Computed properties of AlGa3Ge4Se4 (Pm)

AlGa3Ge4Se4 was built from GaGeSe (R-3m; itself a constructed crystal) by replacing 25% of the Ga by Al in an ordered pattern.

How was it computed?
Structure relaxed by r2SCAN+D3(BJ) in our DFT code. Also run on that structure: the hybrid HSE06+D3(BJ) (VASP). Relaxed separately: rVV10 (our DFT code).

Computing times, on virtual CPUs of a shared AMD EPYC server
Method | k-points | One run
r2SCAN+D3(BJ) (our DFT code) | 6×4×2 | 1.7 min on 1 CPU
rVV10 (our DFT code) | 6×4×2 | 59 s on 1 CPU
TASK (VASP) | 6×4×2 | not given
HSE06+D3(BJ) (VASP) | 3×2×1 | not given
DD-RSH-CAM (VASP) | 3×2×1 | not given
One run is the wall time to compute the 12-atom cell from scratch, at fixed geometry with those k-points, plus any analysis of its bands, orbitals and charges, which differs between methods. One run of DD-RSH-CAM (VASP) leaves out the run for its permittivity.

Where are the atoms?
The crystal is monoclinic (Pm). Its primitive cell in extended XYZ format, in Å:
12
Lattice="3.865 0 0 0 -6.6855 -0.0016 0 2.226 -11.1862" pbc="T T T"
Al 0 -4.447 -2.665
Ga 1.933 -1.13 -2.787
Ga 0 0.002 -8.449
Ga 1.933 -3.349 -8.448
Ge 0 -4.449 -5.114
Ge 1.933 -1.123 -5.205
Ge 0 0.023 -6.029
Ge 1.933 -3.368 -6.033
Se 1.933 1.11 -9.551
Se 0 -2.229 -9.541
Se 1.933 -5.578 -1.656
Se 0 -2.22 -1.648

What does the calculation predict?
Property | r2SCAN+D3(BJ) | HSE06+D3(BJ) | rVV10
Band gap (eV) | 0.86 | 1.18 | 0.00
Formation energy (eV/atom) | −0.479 | n/a | −0.396
Volume per atom (Å³) | 24.09 | n/a | 25.39
Bulk modulus (GPa) | 37 | n/a | 37
Harmonic-mean electron mass (m_e) | 0.127 | n/a | n/a
Harmonic-mean hole mass (m_e) | 0.20 | n/a | n/a

In r2SCAN+D3(BJ) the gap is direct in this ordered cell; the valence edge is mainly Se p and Ge p. TASK in the program VASP disagrees on the band gap, giving 1.51 eV.

What is known of its stability?
At 0 K, rVV10 finds no imaginary vibration at the zone centre.